Relaxed structures from a DFT study of Sb on Se's site in free-standing monolayer 1T-PtSe2

They can include metastable forms and reference structures, such as a clean host or a free molecule. Learned potentials proposed many of the starting structures, and made any amorphous part.

A slab (Pt25SbSe49, charge -1), relaxed in HSE06:
75
Lattice="18.4601 0 0 -9.23 15.9869 0 0 0 19" pbc="T T F"
Se 5.535 1.07 8.138
Se 9.23 1.073 8.131
Se 12.925 1.07 8.138
Se 3.806 4.329 8.056
Se 7.402 4.267 8.131
Se 11.057 4.268 8.131
Se 14.654 4.329 8.055
Se -1.848 7.456 8.137
Se 1.848 7.456 8.138
Se 5.55 7.475 8.132
Se 9.23 7.462 8.128
Se 12.909 7.475 8.131
Se 7.378 10.641 8.132
Se 11.081 10.642 8.132
Se -3.698 10.655 8.131
Se 0 10.656 8.117
Se 3.698 10.655 8.131
Se 9.23 13.727 8.058
Se -5.543 13.857 8.138
Se -1.848 13.857 8.118
Se 1.848 13.857 8.118
Se 5.543 13.857 8.138
Se 1.817 1.082 8.21
Se 16.643 1.082 8.21
Se 0 4.229 8.209
Pt 7.385 -0.001 9.429
Pt 11.075 -0.001 9.429
Pt 5.557 3.203 9.432
Pt 9.23 3.198 9.441
Pt 12.903 3.203 9.432
Pt 3.706 6.409 9.433
Pt 7.388 6.398 9.432
Pt 11.072 6.398 9.432
Pt 14.754 6.409 9.432
Pt -5.539 9.593 9.441
Pt -1.846 9.594 9.429
Pt 1.845 9.594 9.429
Pt 5.538 9.592 9.442
Pt 9.23 9.588 9.433
Pt -3.691 12.79 9.429
Pt 0 12.79 9.419
Pt 3.69 12.79 9.429
Pt 7.379 12.771 9.433
Pt 11.081 12.772 9.433
Pt 3.692 0.001 9.452
Pt 14.768 0 9.452
Pt 1.884 3.22 9.466
Pt 16.575 3.219 9.466
Pt 0 6.394 9.451
Pt 9.23 15.944 9.468
Se 3.726 2.141 10.743
Se 14.733 2.141 10.743
Se 5.544 5.333 10.73
Se 9.23 5.329 10.741
Se 12.916 5.333 10.729
Se -1.871 5.354 10.742
Se 1.871 5.354 10.742
Se 0 8.539 10.734
Se 7.383 8.527 10.741
Se 11.076 8.527 10.741
Se -1.841 11.727 10.726
Se 1.84 11.727 10.726
Se 9.23 11.718 10.73
Se -7.375 14.888 10.744
Se -3.681 14.915 10.735
Se 0 14.915 10.726
Se 3.68 14.915 10.735
Se 7.374 14.888 10.744
Se 7.391 2.117 10.751
Se 11.069 2.117 10.751
Se -3.683 8.54 10.751
Se 3.682 8.54 10.751
Se -5.522 11.726 10.751
Se 5.521 11.725 10.751
Sb 0 2.133 10.945

A slab (Pt25SbSe49, charge -2, net moment 1 μB), relaxed in r2SCAN+rVV10:
75
Lattice="18.4222 0 0 -9.2111 15.9541 0 0 0 19" pbc="T T F"
Se 3.786 4.322 8.035
Se 14.631 4.317 8.031
Se 9.203 13.704 8.038
Se 5.518 1.067 8.104
Se 9.206 1.067 8.11
Se 12.9 1.071 8.111
Se 7.386 4.251 8.11
Se 11.033 4.264 8.114
Se -1.847 7.438 8.109
Se 1.844 7.438 8.12
Se 9.212 7.444 8.123
Se 5.534 7.465 8.121
Se 12.875 7.459 8.115
Se -3.692 10.638 8.109
Se -0.012 10.64 8.085
Se 3.692 10.632 8.119
Se 7.357 10.622 8.124
Se 11.064 10.622 8.115
Se -5.534 13.835 8.105
Se -1.847 13.833 8.104
Se 1.827 13.838 8.083
Se 5.534 13.83 8.123
Se 1.806 1.084 8.182
Se 16.61 1.081 8.187
Se -0.001 4.22 8.185
Pt 3.682 0.001 9.446
Pt 7.365 0.01 9.43
Pt 5.543 3.195 9.432
Pt 9.207 3.198 9.447
Pt 12.878 3.197 9.432
Pt 3.694 6.396 9.439
Pt 7.375 6.375 9.441
Pt 11.047 6.384 9.444
Pt 14.724 6.394 9.431
Pt -1.839 9.572 9.424
Pt 1.841 9.574 9.432
Pt 9.219 9.57 9.442
Pt 12.891 9.574 9.448
Pt -7.362 12.748 9.435
Pt 7.359 12.748 9.442
Pt -3.697 12.76 9.431
Pt 0.005 12.761 9.417
Pt 3.683 12.764 9.434
Pt 1.845 15.951 9.426
Pt 14.737 0.002 9.453
Pt 1.874 3.21 9.473
Pt 16.547 3.21 9.472
Pt -0.003 6.382 9.451
Pt 5.522 9.576 9.453
Pt 9.21 15.917 9.474
Se -1.834 11.698 10.741
Se 1.835 11.703 10.748
Se -3.678 14.886 10.749
Se 0.004 14.884 10.74
Se 3.714 2.135 10.762
Se 7.37 2.124 10.778
Se 11.052 2.111 10.769
Se 14.704 2.141 10.765
Se -1.87 5.342 10.764
Se 1.865 5.34 10.768
Se 5.532 5.326 10.758
Se 9.218 5.327 10.787
Se 12.897 5.318 10.757
Se -3.67 8.519 10.77
Se -0.004 8.521 10.755
Se 3.687 8.512 10.789
Se 7.371 8.51 10.768
Se 11.051 8.503 10.785
Se -5.525 11.698 10.784
Se 5.531 11.691 10.796
Se 9.207 11.69 10.76
Se -7.36 14.861 10.765
Se 3.673 14.888 10.757
Se 7.362 14.861 10.771
Sb -0.001 2.128 10.969

A slab (Pt25SbSe49, net moment 1 μB), relaxed in HSE06:
75
Lattice="18.4601 0 0 -9.23 15.9869 0 0 0 19" pbc="T T F"
Se 3.783 4.313 8.036
Se 14.679 4.311 8.037
Se 9.23 13.759 8.041
Se 1.836 1.08 8.127
Se 5.544 1.066 8.088
Se 9.229 1.067 8.085
Se 12.913 1.065 8.085
Se 16.62 1.076 8.12
Se 7.4 4.276 8.082
Se 11.062 4.277 8.082
Se -1.838 7.44 8.127
Se 1.838 7.441 8.125
Se 5.538 7.477 8.107
Se 9.232 7.475 8.093
Se 12.925 7.477 8.111
Se -3.691 10.648 8.112
Se -0.001 10.641 8.105
Se 3.69 10.648 8.108
Se 7.38 10.652 8.103
Se 11.083 10.653 8.107
Se -1.847 13.845 8.091
Se 1.843 13.844 8.089
Se -5.54 13.856 8.097
Se 5.538 13.853 8.092
Se 0.001 4.208 8.182
Pt 3.7 0.006 9.399
Pt 14.758 0.003 9.393
Pt 1.888 3.194 9.442
Pt 5.565 3.201 9.386
Pt 9.23 3.201 9.387
Pt 12.896 3.2 9.385
Pt 16.575 3.188 9.437
Pt 0.001 6.372 9.442
Pt 3.704 6.393 9.411
Pt 7.389 6.403 9.393
Pt 11.073 6.402 9.395
Pt 14.758 6.39 9.413
Pt -5.537 9.597 9.421
Pt -1.845 9.581 9.415
Pt 1.844 9.582 9.414
Pt 5.538 9.597 9.417
Pt 9.231 9.597 9.406
Pt -3.692 12.789 9.401
Pt -0.001 12.781 9.397
Pt 3.69 12.787 9.398
Pt 7.388 12.791 9.394
Pt 11.07 12.793 9.398
Pt -1.842 15.983 9.389
Pt 1.84 15.982 9.387
Pt 9.226 15.983 9.385
Se 3.744 2.134 10.705
Se 7.398 2.121 10.699
Se 11.064 2.121 10.698
Se 14.719 2.129 10.702
Se -1.866 5.322 10.734
Se 1.872 5.329 10.734
Se 5.556 5.325 10.694
Se 9.23 5.33 10.692
Se 12.906 5.322 10.696
Se -3.692 8.527 10.727
Se 0 8.521 10.722
Se 3.693 8.53 10.725
Se 7.389 8.529 10.711
Se 11.071 8.529 10.714
Se -5.542 11.741 10.715
Se -1.847 11.723 10.704
Se 1.846 11.723 10.703
Se 5.54 11.74 10.711
Se 9.228 11.732 10.711
Se -7.386 14.942 10.702
Se -3.685 14.922 10.696
Se 0 14.915 10.693
Se 3.683 14.92 10.693
Se 7.381 14.939 10.698
Sb 0.005 2.192 10.964

A slab (Pt25SbSe49, charge -1), relaxed in HSE06:
75
Lattice="18.4601 0 0 -9.23 15.9869 0 0 0 19" pbc="T T F"
Se 5.535 1.07 8.14
Se 9.23 1.073 8.134
Se 12.926 1.07 8.141
Se 3.807 4.329 8.056
Se 7.403 4.267 8.134
Se 11.058 4.267 8.134
Se 14.653 4.329 8.057
Se -1.848 7.456 8.139
Se 1.848 7.456 8.139
Se 5.55 7.475 8.133
Se 9.23 7.461 8.13
Se 12.91 7.475 8.133
Se 7.378 10.641 8.133
Se 11.082 10.641 8.133
Se -3.698 10.655 8.133
Se 0 10.656 8.119
Se 3.698 10.655 8.133
Se 9.23 13.725 8.058
Se -5.543 13.857 8.14
Se -1.848 13.857 8.12
Se 1.848 13.857 8.12
Se 5.543 13.857 8.14
Se 1.817 1.082 8.211
Se 16.643 1.082 8.212
Se 0 4.23 8.21
Pt 7.385 -0.001 9.431
Pt 11.076 -0.001 9.432
Pt 5.557 3.203 9.435
Pt 9.23 3.198 9.444
Pt 12.903 3.203 9.435
Pt 3.706 6.408 9.434
Pt 7.388 6.398 9.435
Pt 11.072 6.398 9.435
Pt 14.754 6.408 9.434
Pt -5.538 9.592 9.443
Pt -1.845 9.593 9.43
Pt 1.845 9.593 9.43
Pt 5.538 9.592 9.443
Pt 9.23 9.588 9.434
Pt -3.691 12.79 9.431
Pt 0 12.79 9.421
Pt 3.691 12.79 9.431
Pt 7.379 12.771 9.435
Pt 11.081 12.771 9.435
Pt 3.692 0.001 9.453
Pt 14.769 0.001 9.454
Pt 1.884 3.22 9.467
Pt 16.576 3.22 9.467
Pt 0 6.394 9.452
Pt 9.23 15.943 9.469
Se 3.725 2.141 10.744
Se 14.735 2.142 10.745
Se 5.544 5.333 10.732
Se 9.23 5.329 10.743
Se 12.916 5.333 10.732
Se -1.871 5.353 10.743
Se 1.871 5.353 10.743
Se 0 8.539 10.736
Se 7.383 8.527 10.742
Se 11.077 8.527 10.742
Se -1.84 11.727 10.728
Se 1.84 11.727 10.728
Se 9.23 11.718 10.731
Se -7.375 14.888 10.745
Se -3.681 14.915 10.737
Se 0 14.914 10.728
Se 3.681 14.915 10.737
Se 7.375 14.888 10.745
Se 7.391 2.117 10.753
Se 11.069 2.117 10.754
Se -3.683 8.54 10.752
Se 3.683 8.54 10.752
Se -5.522 11.726 10.752
Se 5.522 11.726 10.752
Sb 0 2.133 10.944

A slab (Pt25SbSe49, charge +2, net moment 1 μB), relaxed in rev-vdW-DF2:
75
Lattice="18.5935 0 0 -9.2967 16.1024 0 0 0 19" pbc="T T F"
Se 0.001 4.351 7.943
Se 3.724 4.303 8.032
Se 14.87 4.302 8.03
Se -1.869 7.544 8.001
Se 1.87 7.545 8.001
Se 5.584 7.505 8.04
Se 9.297 7.482 8.047
Se 13.011 7.506 8.042
Se 7.432 10.715 8.026
Se 11.163 10.716 8.027
Se -3.722 10.751 8.044
Se 0 10.762 8.042
Se 3.721 10.751 8.043
Se 9.297 13.86 7.981
Se -5.584 13.97 8.049
Se 5.583 13.968 8.047
Se 1.793 1.062 8.068
Se 5.542 1.074 8.07
Se 9.296 1.075 8.082
Se 13.05 1.074 8.068
Se 16.798 1.059 8.063
Se 7.43 4.262 8.09
Se 11.164 4.262 8.09
Se -1.863 13.973 8.061
Se 1.862 13.973 8.061
Pt -1.751 3.235 9.338
Pt 1.752 3.238 9.343
Pt -3.705 6.437 9.348
Pt 3.706 6.438 9.348
Pt 0.001 6.474 9.309
Pt 9.297 9.647 9.35
Pt 3.681 -0.001 9.396
Pt 7.422 0.01 9.395
Pt 11.171 0.01 9.394
Pt 5.524 3.225 9.393
Pt 9.297 3.212 9.421
Pt 13.07 3.225 9.392
Pt 7.434 6.427 9.383
Pt 11.161 6.427 9.383
Pt -5.576 9.658 9.366
Pt -1.86 9.677 9.36
Pt 1.86 9.677 9.359
Pt 5.576 9.658 9.365
Pt -3.726 12.893 9.379
Pt -0.001 12.899 9.384
Pt 3.724 12.892 9.378
Pt 7.447 12.868 9.356
Pt 11.146 12.869 9.357
Pt 5.614 16.1 9.393
Pt 9.294 16.065 9.445
Se 3.618 2.149 10.722
Se 14.978 2.147 10.72
Se 7.402 2.158 10.727
Se 11.193 2.158 10.726
Se -1.811 5.381 10.673
Se 1.813 5.385 10.675
Se 5.549 5.377 10.712
Se 9.297 5.374 10.73
Se 13.046 5.376 10.711
Se -3.711 8.579 10.68
Se 0 8.595 10.674
Se 3.712 8.58 10.68
Se 7.44 8.583 10.691
Se 11.154 8.582 10.692
Se -5.587 11.804 10.693
Se -1.864 11.815 10.701
Se 1.864 11.815 10.7
Se 5.586 11.803 10.692
Se 9.296 11.788 10.688
Se -7.433 14.986 10.744
Se -3.741 15.038 10.713
Se 0 15.047 10.712
Se 3.74 15.038 10.711
Se 7.429 14.985 10.742
Sb 0.001 2.071 11.057

A slab (Pt25SbSe49, charge +1, net moment 2 μB), relaxed in rev-vdW-DF2:
75
Lattice="18.5935 0 0 -9.2967 16.1024 0 0 0 19" pbc="T T F"
Se 5.571 1.071 8.046
Se 13.022 1.072 8.044
Se 3.786 4.333 7.992
Se 7.446 4.291 8.047
Se 11.147 4.291 8.046
Se 14.808 4.333 7.992
Se -1.855 7.51 8.044
Se 1.855 7.51 8.044
Se 5.581 7.524 8.047
Se 9.297 7.515 8.042
Se 13.013 7.524 8.047
Se 0 10.735 8.048
Se 7.431 10.729 8.048
Se 11.163 10.729 8.049
Se 9.297 13.882 7.996
Se -5.581 13.962 8.047
Se -1.86 13.956 8.049
Se 1.86 13.955 8.049
Se 5.58 13.962 8.046
Se 1.84 1.084 8.066
Se 9.296 1.073 8.052
Se 16.754 1.085 8.066
Se 0 4.272 8.065
Se -3.719 10.736 8.052
Se 3.719 10.735 8.052
Pt 0 0.009 9.396
Pt 3.713 0.003 9.379
Pt 7.434 0 9.374
Pt 11.159 0 9.373
Pt 14.88 0.004 9.378
Pt -1.852 3.217 9.394
Pt 1.852 3.217 9.393
Pt 5.571 3.225 9.364
Pt 9.297 3.218 9.381
Pt 13.022 3.225 9.363
Pt 0 6.436 9.376
Pt 3.72 6.433 9.363
Pt 7.438 6.441 9.368
Pt 11.156 6.441 9.368
Pt 14.873 6.433 9.364
Pt -5.576 9.663 9.382
Pt -1.858 9.659 9.373
Pt 1.858 9.659 9.373
Pt 5.576 9.662 9.381
Pt 9.297 9.661 9.369
Pt -3.721 12.885 9.375
Pt 0 12.882 9.375
Pt 3.721 12.884 9.374
Pt 7.445 12.885 9.366
Pt 11.148 12.886 9.366
Se 3.717 2.145 10.713
Se 7.428 2.148 10.702
Se 11.165 2.148 10.701
Se 14.875 2.145 10.712
Se -1.857 5.37 10.711
Se 1.856 5.369 10.711
Se 5.577 5.367 10.697
Se 9.297 5.371 10.7
Se 13.016 5.367 10.697
Se -3.715 8.58 10.701
Se 0 8.585 10.698
Se 3.715 8.58 10.701
Se 7.441 8.585 10.701
Se 11.153 8.585 10.701
Se -5.583 11.816 10.703
Se -1.862 11.807 10.698
Se 1.862 11.807 10.698
Se 5.583 11.816 10.702
Se 9.296 11.809 10.699
Se -7.436 15.031 10.714
Se -3.721 15.031 10.7
Se 0 15.032 10.698
Se 3.721 15.031 10.699
Se 7.435 15.031 10.714
Sb 0 2.15 11.008

A slab (Pt25SbSe49, net moment 1 μB), relaxed in rev-vdW-DF2:
75
Lattice="18.5935 0 0 -9.2967 16.1024 0 0 0 19" pbc="T T F"
Se 3.802 4.346 8.013
Se 14.798 4.339 8.012
Se 9.294 13.858 8.014
Se 5.551 1.078 8.101
Se 9.287 1.077 8.083
Se 13.016 1.073 8.07
Se 16.752 1.068 8.107
Se 0.014 4.284 8.103
Se 7.451 4.284 8.08
Se 11.148 4.289 8.081
Se -1.858 7.516 8.067
Se 1.864 7.523 8.058
Se 5.599 7.519 8.051
Se 9.311 7.506 8.065
Se 13.015 7.523 8.078
Se -3.727 10.743 8.081
Se -0.008 10.743 8.062
Se 3.72 10.735 8.057
Se 7.443 10.716 8.051
Se 11.171 10.729 8.078
Se 5.573 13.949 8.061
Se -5.595 13.977 8.1
Se -1.874 13.965 8.077
Se 1.849 13.96 8.063
Se 1.802 1.106 8.168
Pt 3.695 0.014 9.444
Pt 7.425 0.005 9.41
Pt 11.153 0 9.396
Pt -1.85 3.217 9.392
Pt 5.576 3.233 9.409
Pt 9.3 3.217 9.416
Pt 13.025 3.221 9.393
Pt -3.714 6.435 9.391
Pt 7.447 6.439 9.388
Pt 11.163 6.437 9.402
Pt 0.01 6.451 9.394
Pt 3.735 6.463 9.38
Pt -5.574 9.661 9.412
Pt -1.861 9.665 9.393
Pt 1.858 9.669 9.383
Pt 5.582 9.659 9.38
Pt 9.303 9.654 9.387
Pt -3.729 12.89 9.409
Pt -0.008 12.887 9.392
Pt 3.711 12.88 9.385
Pt 7.427 12.857 9.381
Pt 11.146 12.877 9.408
Pt 5.575 16.089 9.398
Pt 1.868 3.266 9.451
Pt 9.264 16.071 9.455
Se 7.435 2.147 10.745
Se 11.169 2.14 10.734
Se 14.888 2.137 10.721
Se -1.844 5.364 10.719
Se 1.887 5.42 10.728
Se 5.582 5.387 10.716
Se 9.302 5.37 10.731
Se 13.027 5.362 10.725
Se -3.706 8.582 10.732
Se 0.003 8.6 10.714
Se 3.718 8.603 10.714
Se 7.439 8.587 10.709
Se 11.157 8.583 10.729
Se -5.578 11.809 10.743
Se -1.863 11.811 10.721
Se 1.853 11.812 10.712
Se 5.564 11.801 10.715
Se 9.284 11.795 10.715
Se -3.725 15.032 10.741
Se -0.004 15.031 10.722
Se 3.711 15.02 10.716
Se 7.407 14.978 10.73
Se 3.728 2.171 10.76
Se -7.452 15.006 10.76
Sb 0.028 2.131 10.988

A slab (Pt25SbSe49, charge -1), relaxed in rev-vdW-DF2:
75
Lattice="18.5935 0 0 -9.2967 16.1024 0 0 0 19" pbc="T T F"
Se 3.823 4.355 8.027
Se 14.77 4.356 8.028
Se 9.296 13.836 8.028
Se 5.572 1.077 8.107
Se 9.296 1.079 8.097
Se 13.02 1.077 8.106
Se 7.453 4.296 8.097
Se 11.14 4.296 8.097
Se -1.861 7.51 8.108
Se 1.86 7.51 8.107
Se 5.589 7.527 8.097
Se 9.298 7.514 8.095
Se 13.005 7.527 8.098
Se -3.725 10.732 8.098
Se 0 10.733 8.087
Se 3.725 10.732 8.099
Se 7.433 10.72 8.098
Se 11.162 10.72 8.098
Se -5.585 13.958 8.107
Se -1.862 13.956 8.086
Se 1.862 13.956 8.086
Se 5.583 13.957 8.107
Se 1.828 1.093 8.181
Se 16.764 1.093 8.179
Se -0.001 4.261 8.182
Pt 3.717 0.001 9.445
Pt 7.437 -0.001 9.419
Pt 11.156 -0.001 9.419
Pt 14.875 0.001 9.443
Pt 5.594 3.224 9.424
Pt 9.296 3.221 9.429
Pt 12.999 3.224 9.425
Pt 0 6.443 9.446
Pt 7.442 6.442 9.42
Pt 11.153 6.442 9.421
Pt 3.731 6.454 9.424
Pt 14.863 6.454 9.426
Pt -5.579 9.661 9.43
Pt -1.859 9.664 9.421
Pt 1.859 9.663 9.421
Pt 5.58 9.66 9.429
Pt 9.297 9.657 9.422
Pt -3.718 12.883 9.42
Pt 0 12.883 9.411
Pt 3.718 12.882 9.421
Pt 7.432 12.866 9.425
Pt 11.16 12.866 9.425
Pt 1.892 3.241 9.467
Pt 16.7 3.242 9.467
Pt 9.295 16.066 9.466
Se 5.584 5.371 10.742
Se 13.01 5.37 10.744
Se -1.855 11.813 10.741
Se 1.854 11.812 10.741
Se 9.297 11.801 10.744
Se -3.709 15.023 10.749
Se 0 15.024 10.74
Se 3.708 15.023 10.749
Se 7.443 2.134 10.762
Se 11.15 2.134 10.763
Se 3.751 2.158 10.759
Se 14.842 2.157 10.758
Se -1.884 5.392 10.76
Se 1.885 5.392 10.76
Se 9.297 5.366 10.752
Se -3.711 8.601 10.764
Se 0 8.603 10.751
Se 3.711 8.6 10.763
Se 7.437 8.587 10.752
Se 11.157 8.588 10.752
Se -5.564 11.81 10.763
Se 5.564 11.809 10.764
Se -7.432 14.996 10.758
Se 7.429 14.996 10.758
Sb 0 2.148 10.973
